Relaxed structures: P63/mmc Dy(10-11) on Fm-3m CaF2(111)

4 cells of Dy(10-11) on 7 of CaF2(111), with [11-2-3] along [1-21]; the film is strained by +1.2% and −4.6% in the plane and +1.2% along its normal. The learned potential PET-MAD placed the film on the substrate, for up to three pairs of terminations. DFT then relaxed up to 6 Å on each side of the interface, with the rest of the substrate held and the rest of the film rigid, and the same atoms of each slab alone.

The interface (Ca42Dy40F84), relaxed in r2SCAN+rVV10:
166
Lattice="0 6.6465 0 -13.4308 -3.3233 0 0 0 44.8" pbc="T T F"
F -13.427 -3.321 6.826
F -11.508 0.002 6.826
F -7.67 0.002 6.826
F -3.833 0.002 6.826
F -9.589 3.325 6.826
F -5.752 3.325 6.826
F -1.914 3.325 6.826
Ca -11.51 -2.217 7.635
Ca -13.429 1.106 7.635
Ca -9.591 1.106 7.635
Ca -5.754 1.106 7.635
Ca -1.917 1.106 7.635
Ca -7.673 4.429 7.635
Ca -3.835 4.429 7.635
F -13.426 -1.108 8.425
F -9.589 -1.108 8.425
F -5.752 -1.108 8.425
F -11.508 2.216 8.425
F -7.67 2.216 8.425
F -3.833 2.216 8.425
F -1.914 5.539 8.425
F -11.512 -2.216 9.968
F -9.593 1.107 9.968
F -5.756 1.107 9.968
F -1.918 1.107 9.968
F -7.674 4.431 9.968
F -3.837 4.431 9.968
F 0 4.43 9.968
Ca -9.597 -1.108 10.752
Ca -5.76 -1.108 10.752
Ca -11.516 2.215 10.752
Ca -7.678 2.215 10.752
Ca -3.841 2.215 10.752
Ca -0.004 2.215 10.752
Ca -1.922 5.538 10.752
F -11.512 -0.002 11.54
F -7.675 -0.002 11.54
F -3.837 -0.002 11.54
F -9.593 3.322 11.54
F -5.756 3.322 11.54
F -1.919 3.322 11.54
F 0 6.645 11.54
F -9.593 -1.108 13.111
F -5.756 -1.108 13.111
F -11.512 2.216 13.111
F -7.675 2.216 13.111
F -3.837 2.216 13.111
F 0 2.215 13.111
F -1.919 5.539 13.111
Ca -11.512 0 13.895
Ca -7.675 0 13.895
Ca -3.837 0 13.895
Ca 0 0 13.895
Ca -9.593 3.323 13.895
Ca -5.756 3.323 13.895
Ca -1.919 3.323 13.895
F -11.512 -2.216 14.678
F -9.593 1.108 14.678
F -5.756 1.108 14.678
F -1.919 1.108 14.678
F -7.675 4.431 14.678
F -3.837 4.431 14.678
F 0 4.431 14.678
F -11.512 0 16.244
F -7.675 0 16.244
F -3.837 0 16.244
F 0 0 16.244
F -9.593 3.323 16.244
F -5.756 3.323 16.244
F -1.919 3.323 16.244
Ca -11.512 -2.216 17.028
Ca -9.593 1.108 17.028
Ca -5.756 1.108 17.028
Ca -1.919 1.108 17.028
Ca -7.675 4.431 17.028
Ca -3.837 4.431 17.028
Ca 0 4.431 17.028
F -9.593 -1.108 17.811
F -5.756 -1.108 17.811
F -11.512 2.216 17.811
F -7.675 2.216 17.811
F -3.837 2.216 17.811
F 0 2.215 17.811
F -1.919 5.539 17.811
F -11.524 -2.201 19.377
F -13.427 1.127 19.38
F -9.598 1.117 19.371
F -5.744 1.096 19.374
F -1.916 1.093 19.377
F -7.669 4.424 19.363
F -3.833 4.418 19.369
Ca -9.592 -1.099 20.145
Ca -5.752 -1.124 20.138
Ca -11.508 2.238 20.145
Ca -7.671 2.207 20.146
Ca -3.81 2.2 20.182
Ca -0.022 2.247 20.172
Ca -1.922 5.508 20.184
F -11.513 0.018 20.937
F -7.667 -0.016 20.909
F -3.835 -0.041 20.942
F -5.742 3.298 20.923
F -1.921 3.31 20.948
F -9.58 3.354 20.924
F -0.018 0.04 20.956
F -5.785 -1.168 22.482
F -9.585 -1.075 22.493
F -7.685 2.197 22.457
F -3.798 2.155 22.526
F -11.473 2.299 22.456
F -0.022 2.32 22.564
F -1.909 5.448 22.555
Ca -13.416 -3.218 23.243
Ca -5.798 3.256 23.235
Ca -3.863 -0.097 23.271
Ca -7.656 -0.042 23.272
Ca -11.463 0.075 23.279
Ca -9.629 3.38 23.286
Ca -1.908 3.297 23.54
F -5.749 1.092 24.043
F -11.532 -2.11 24.118
F -1.95 0.923 24.144
F -9.498 1.214 24.061
F -13.19 1.367 24.147
F -7.721 4.335 24.125
F -3.959 4.27 24.137
Dy -9.259 1.055 26.346
Dy -2.151 0.209 26.38
Dy -5.731 0.799 26.353
Dy -12.617 1.665 26.36
Dy -11.57 -1.591 26.49
Dy -4.286 4.248 26.466
Dy -7.805 4.556 26.47
Dy -1.371 3.114 27.488
Dy -10.147 3.207 28.886
Dy -0.046 0.612 29.138
Dy -3.697 1.725 29.112
Dy -6.958 2.343 29.066
Dy -5.93 -0.991 29.39
Dy -9.277 -0.227 29.454
Dy -12.476 0.642 29.546
Dy -2.595 5.171 29.493
Dy -11.465 -1.561 31.79
Dy -1.392 2.593 31.79
Dy -4.749 3.424 31.79
Dy -8.107 4.254 31.79
Dy -3.838 0.12 32.214
Dy -7.196 0.951 32.214
Dy -10.554 1.782 32.214
Dy -0.48 5.936 32.214
Dy -6.026 -1.309 34.636
Dy -9.384 -0.478 34.636
Dy -12.742 0.353 34.636
Dy -2.669 4.507 34.636
Dy -1.755 1.183 35.073
Dy -5.112 2.014 35.073
Dy -8.47 2.845 35.073
Dy -11.828 3.675 35.073
Dy -3.964 -0.265 37.322
Dy -7.322 0.566 37.322
Dy -10.68 1.396 37.322
Dy -0.607 5.551 37.322
Dy -9.733 -1.948 37.718
Dy -13.091 -1.117 37.718
Dy -3.018 3.037 37.718
Dy -6.376 3.868 37.718

The strained slab of P63/mmc Dy(10-11) alone (Dy40), relaxed in r2SCAN+rVV10:
40
Lattice="0 6.6465 0 -13.4308 -3.3233 0 0 0 25.6" pbc="T T F"
Dy -2.237 -0.421 7.243
Dy -5.594 0.405 7.247
Dy -8.952 1.238 7.245
Dy -12.31 2.068 7.248
Dy -11.34 -1.185 7.569
Dy -1.266 2.97 7.572
Dy -4.624 3.799 7.57
Dy -7.982 4.631 7.572
Dy -0.117 0.696 9.816
Dy -3.475 1.528 9.817
Dy -6.832 2.357 9.815
Dy -10.19 3.189 9.816
Dy -5.934 -0.992 10.262
Dy -9.292 -0.159 10.261
Dy -12.649 0.67 10.263
Dy -2.576 4.827 10.259
Dy -11.479 -1.589 12.589
Dy -1.406 2.565 12.589
Dy -4.764 3.396 12.589
Dy -8.122 4.227 12.589
Dy -3.853 0.092 13.013
Dy -7.211 0.923 13.013
Dy -10.568 1.754 13.013
Dy -0.495 5.908 13.013
Dy -6.041 -1.337 15.436
Dy -9.399 -0.506 15.436
Dy -12.756 0.325 15.436
Dy -2.683 4.479 15.436
Dy -1.769 1.155 15.872
Dy -5.127 1.986 15.872
Dy -8.485 2.817 15.872
Dy -11.842 3.648 15.872
Dy -3.979 -0.293 18.121
Dy -7.337 0.538 18.121
Dy -10.695 1.369 18.121
Dy -0.622 5.523 18.121
Dy -9.748 -1.976 18.518
Dy -13.106 -1.145 18.518
Dy -3.033 3.009 18.518
Dy -6.39 3.84 18.518
